Relaxed surfaces of HfCoAs (Pnma)

Miller indices refer to the conventional cell with roughly a = 6.4 Å, b = 3.8 Å, c = 7.2 Å. A slab's termination, or an adsorbate's site, needn't be the most stable one. Unless it was free, the lattice is the bulk crystal's, which may come from another functional.

A (210) slab (12 As, 12 Co and 12 Hf atoms), relaxed in RPBE with the first 12 atoms held:
36
Lattice="7.3151 0 0 0 10.0775 0 0 0 21.3924" pbc="T T F"
As 0.85 3.33 9.985
As 2.808 8.369 9.985
Hf 1.363 0.648 10.177
Hf 2.295 5.687 10.177
Co 3.192 2.787 10.627
Co 0.465 7.826 10.627
Co 4.123 0.15 10.766
Co 6.85 5.189 10.766
Hf 5.953 2.289 11.216
Hf 5.02 7.327 11.216
As 4.508 4.645 11.408
As 6.465 9.684 11.408
As 0.887 0.35 7.318
As 2.771 5.388 7.318
Hf 2.192 2.741 7.789
Hf 1.466 7.78 7.789
Co 0.536 4.961 8.295
Co 3.121 10 8.295
Co 6.904 2.09 8.507
Co 4.068 7.129 8.507
As 4.527 1.8 8.665
As 6.446 6.838 8.665
Hf 5.108 4.473 8.769
Hf 5.864 9.512 8.769
Hf 1.451 3.502 12.624
Hf 2.207 8.541 12.624
As 2.789 1.137 12.727
As 0.869 6.176 12.727
Co 0.411 0.847 12.886
Co 3.247 5.886 12.886
Co 4.194 3.015 13.098
Co 6.779 8.053 13.098
Hf 5.123 0.195 13.603
Hf 5.85 5.234 13.603
As 6.428 2.587 14.075
As 4.545 7.626 14.075

A (210) slab with N added as an adsorbate (12 As, 12 Co, 12 Hf and 1 N atoms), relaxed in RPBE with the first 18 atoms held:
37
Lattice="7.3151 0 0 0 10.0775 0 0 0 21.3924" pbc="T T F"
As 0.887 0.35 6.068
As 2.771 5.388 6.068
Hf 2.192 2.741 6.539
Hf 1.466 7.78 6.539
Co 0.536 4.961 7.045
Co 3.121 10 7.045
Co 6.904 2.09 7.257
Co 4.068 7.129 7.257
As 4.527 1.8 7.415
As 6.446 6.838 7.415
Hf 5.108 4.473 7.519
Hf 5.864 9.512 7.519
As 0.85 3.33 8.735
As 2.808 8.369 8.735
Hf 1.363 0.648 8.927
Hf 2.295 5.687 8.927
Co 3.192 2.787 9.377
Co 0.465 7.826 9.377
Co 6.893 5.187 9.54
Co 4.096 0.146 9.595
Hf 5.927 2.238 9.908
Hf 5.057 7.284 9.949
As 4.562 4.607 10.071
As 6.444 9.641 10.086
As 2.721 1.106 11.411
As 0.658 6.21 11.432
Hf 2.162 8.516 11.375
Co 3.123 5.996 11.481
Co 0.39 0.743 11.621
Hf 1.655 3.661 11.613
Co 4.273 2.789 11.871
Co 6.732 8.126 11.851
Hf 5.097 0.205 12.314
Hf 5.312 5.071 12.581
N 3.336 4.368 12.676
As 6.546 2.522 12.764
As 4.502 7.687 12.827

A (210) slab (12 As, 12 Co and 12 Hf atoms), relaxed in RPBE with the first 18 atoms held:
36
Lattice="7.3151 0 0 0 10.0775 0 0 0 21.3924" pbc="T T F"
As 0.887 0.35 6.068
As 2.771 5.388 6.068
Hf 2.192 2.741 6.539
Hf 1.466 7.78 6.539
Co 0.536 4.961 7.045
Co 3.121 10 7.045
Co 6.904 2.09 7.257
Co 4.068 7.129 7.257
As 4.527 1.8 7.415
As 6.446 6.838 7.415
Hf 5.108 4.473 7.519
Hf 5.864 9.512 7.519
As 0.85 3.33 8.735
As 2.808 8.369 8.735
Hf 1.363 0.648 8.927
Hf 2.295 5.687 8.927
Co 3.192 2.787 9.377
Co 0.465 7.826 9.377
Co 4.097 0.195 9.645
Co 6.88 5.232 9.639
Hf 5.916 2.234 9.902
Hf 5.056 7.272 9.902
As 4.514 4.586 10.091
As 6.461 9.622 10.091
Hf 1.446 3.478 11.368
Hf 2.213 8.517 11.367
Co 0.384 0.79 11.596
As 2.741 1.107 11.571
Co 3.273 5.822 11.602
As 0.917 6.144 11.567
Co 4.174 2.987 11.822
Co 6.797 8.019 11.819
Hf 5.114 0.138 12.303
Hf 5.862 5.178 12.305
As 6.413 2.531 12.768
As 4.559 7.57 12.768

A (210) slab (20 As, 20 Co and 20 Hf atoms), relaxed in r2SCAN:
60
Lattice="7.1953 0 0 0 9.9503 0 0 0 26.2204" pbc="T T F"
As 2.695 2.598 7.393
As 0.902 7.573 7.393
Hf 2.148 0.019 7.857
Hf 1.45 4.994 7.857
As 6.218 4.045 8.182
As 4.575 9.02 8.182
Co 0.454 2.247 8.464
Co 3.986 4.294 8.535
Co 3.143 7.222 8.464
Co 6.807 9.269 8.535
Hf 5.069 1.668 8.755
Hf 5.724 6.643 8.755
As 0.799 0.498 10.06
As 2.798 5.473 10.06
Hf 2.262 2.771 10.174
Hf 1.336 7.746 10.174
Co 0.412 4.717 10.26
Co 3.186 9.692 10.26
Co 6.652 2.257 10.862
Co 4.141 7.232 10.862
Hf 5.016 4.226 11.03
Hf 5.777 9.201 11.03
As 4.386 1.552 11.344
As 6.407 6.528 11.344
As 0.819 3.338 12.443
As 2.778 8.314 12.443
Hf 1.358 0.659 12.637
Hf 2.239 5.635 12.637
Co 3.131 2.726 12.924
Co 0.466 7.702 12.924
Co 4.064 0.171 13.297
Co 6.729 5.146 13.297
Hf 5.837 2.238 13.583
Hf 4.956 7.213 13.583
As 4.417 4.534 13.777
As 6.376 9.509 13.777
As 2.81 1.345 14.877
As 0.788 6.32 14.877
Hf 1.418 3.646 15.19
Hf 2.179 8.621 15.19
Co 0.543 0.641 15.359
Co 3.055 5.616 15.359
Hf 4.934 0.126 16.047
Co 4.009 3.155 15.96
Hf 5.859 5.101 16.047
Co 6.784 8.13 15.96
As 6.396 2.399 16.16
As 4.397 7.375 16.16
Hf 2.127 1.229 17.466
Hf 1.471 6.204 17.466
Co 0.388 3.579 17.685
Co 3.209 8.554 17.685
Co 6.741 0.65 17.756
Co 4.052 5.626 17.756
As 2.62 3.827 18.038
As 0.977 8.802 18.038
Hf 5.048 2.878 18.364
Hf 5.745 7.853 18.364
As 4.5 0.3 18.827
As 6.293 5.275 18.827

A (101) slab (12 As, 12 Co and 12 Hf atoms), relaxed in r2SCAN:
36
Lattice="3.7966 0 0 0 9.6501 0 0 0 27.9152" pbc="T T F"
As 0.949 6.941 7.379
Hf 0.949 4.247 7.831
Hf 2.847 8.963 7.803
As 0.949 1.224 8.252
Co 2.847 2.494 8.356
Co 2.847 6.586 8.854
Co 0.949 8.389 9.49
As 2.847 4.33 9.742
Co 0.949 2.955 10.171
Hf 2.847 0.94 10.502
Hf 0.949 5.919 10.762
As 2.847 7.883 10.837
As 0.949 1.757 12.281
Hf 2.847 3.73 12.378
Hf 0.949 8.733 12.537
Co 2.847 6.715 13.009
As 0.949 5.355 13.408
Co 2.847 1.215 13.585
Co 0.949 3.071 14.33
As 2.847 8.58 14.507
Co 0.949 7.221 14.906
Hf 2.847 5.202 15.378
Hf 0.949 0.556 15.538
As 2.847 2.528 15.634
As 0.949 6.052 17.078
Hf 2.847 8.017 17.153
Hf 0.949 3.345 17.413
Co 2.847 1.331 17.744
As 0.949 9.605 18.173
Co 2.847 5.546 18.426
Co 0.949 7.349 19.061
Co 0.949 1.791 19.56
As 2.847 3.061 19.663
Hf 2.847 0.039 20.084
Hf 0.949 4.972 20.112
As 2.847 6.995 20.537

A (013) slab (24 As, 24 Co and 24 Hf atoms), relaxed in r2SCAN:
72
Lattice="6.4306 0 0 0 13.4722 0 0 0 25.8995" pbc="T T F"
As 1.684 1.919 7.454
As 1.531 8.655 7.454
Hf 0.001 6.443 7.749
Hf 3.214 13.179 7.749
As 4.686 4.427 7.842
As 4.96 11.163 7.842
Co 3.941 2.197 8.13
Co 2.292 4.144 8.06
Co 5.705 8.933 8.13
Co 0.923 10.88 8.06
Hf 3.273 6.702 8.307
Hf 6.372 13.438 8.307
Hf 0.126 3.121 9.359
Hf 3.089 9.858 9.359
Co 2.283 1.046 9.791
As 1.456 5.493 9.797
Co 0.932 7.782 9.791
As 1.76 12.229 9.797
Co 5.511 5.669 10.038
Co 4.135 12.405 10.038
As 4.713 1.227 10.05
As 4.933 7.963 10.05
Hf 3.376 3.638 10.297
Hf 6.27 10.374 10.297
Hf 3.106 6.685 11.559
Hf 0.109 13.421 11.559
As 1.466 2.301 11.717
As 1.749 9.037 11.717
Co 0.855 4.544 11.794
Co 2.36 11.281 11.794
Co 5.519 2.463 12.028
Co 4.127 9.199 12.028
As 4.929 4.789 12.182
As 4.717 11.525 12.182
Hf 3.34 0.431 12.294
Hf 6.306 7.167 12.294
Hf 3.091 3.412 13.606
Hf 0.124 10.148 13.606
As 1.714 5.79 13.718
As 1.501 12.526 13.718
Co 0.912 1.379 13.871
Co 2.303 8.116 13.871
Co 4.07 6.035 14.105
Co 5.576 12.771 14.105
As 4.964 1.542 14.182
As 4.681 8.278 14.182
Hf 6.322 3.894 14.341
Hf 3.324 10.63 14.341
Hf 3.055 0.205 15.603
Hf 0.161 6.941 15.603
As 1.718 2.616 15.849
As 1.497 9.352 15.849
Co 2.296 4.91 15.862
Co 0.919 11.646 15.862
Co 4.148 2.797 16.109
As 4.671 5.086 16.103
Co 5.498 9.533 16.109
As 4.975 11.822 16.103
Hf 6.304 0.721 16.541
Hf 3.341 7.457 16.541
Hf 0.058 3.877 17.592
Hf 3.157 10.613 17.592
Co 2.49 1.645 17.769
Co 5.507 6.435 17.84
Co 0.725 8.382 17.769
Co 4.138 13.172 17.84
As 1.47 6.152 18.057
As 1.745 12.888 18.057
Hf 3.217 4.136 18.151
Hf 6.429 10.872 18.151
As 4.746 1.924 18.445
As 4.899 8.66 18.445

A (112) slab (20 As, 20 Co and 20 Hf atoms), relaxed in r2SCAN:
60
Lattice="7.4677 0 0 -3.6073 9.7224 0 0 0 25.9378" pbc="T T F"
As 2.154 2.174 7.407
As -0.794 4.761 7.464
Co 0.605 6.588 7.833
Hf 4.19 3.784 7.903
Hf 2.706 8.8 8.052
Co 1.452 0.034 8.221
Co 4.499 1.189 8.324
As -0.018 8.767 8.299
Hf -0.446 2.206 8.437
As 2.868 6.118 8.41
Hf -2.036 6.984 8.503
Co 1.364 4.218 8.658
Co -1.133 4.492 9.903
As 0.17 0.104 10.088
As 4.907 2.664 10.147
Hf 2.322 1.819 10.159
Hf 0.732 6.627 10.219
Co 3.441 7.516 10.457
Co -1.275 8.736 10.511
Hf 3.458 4.852 10.85
Hf 1.389 9.713 10.752
As 0.926 3.99 10.987
As -1.844 6.518 11.15
Co -0.52 2.118 11.209
As 2.913 0.439 12.433
Co 4.416 2.264 12.356
As 2.07 7.63 12.389
Hf -1.205 4.379 12.691
Hf -3.247 9.279 12.688
Co 1.652 5.353 12.948
Co 4.139 6.568 12.989
Hf 1.57 2.643 13.25
Hf -0.472 7.542 13.246
As 6.485 1.76 13.504
As 3.72 4.291 13.548
Co 1.375 9.658 13.582
Co 2.451 0.081 14.729
As 0.167 5.403 14.788
As -2.603 7.931 14.95
Hf 2.332 7.069 15.088
Hf 4.402 2.208 15.185
Co -0.402 3.185 15.427
Co 2.35 4.405 15.481
Hf 5.058 5.294 15.719
Hf 7.076 0.379 15.779
As 0.883 9.257 15.791
As 1.761 2.095 15.85
Co -0.544 7.429 16.035
Co 4.426 7.703 17.28
Hf 0.359 4.937 17.434
As 2.923 5.803 17.528
Hf -1.231 9.716 17.501
Co 4.899 1.01 17.614
As 5.808 3.155 17.639
Co 0.478 2.164 17.717
Hf 3.084 3.121 17.885
Hf 1.601 8.137 18.034
Co 5.186 5.333 18.105
As 7.244 0.025 18.531
As -0.883 7.16 18.474
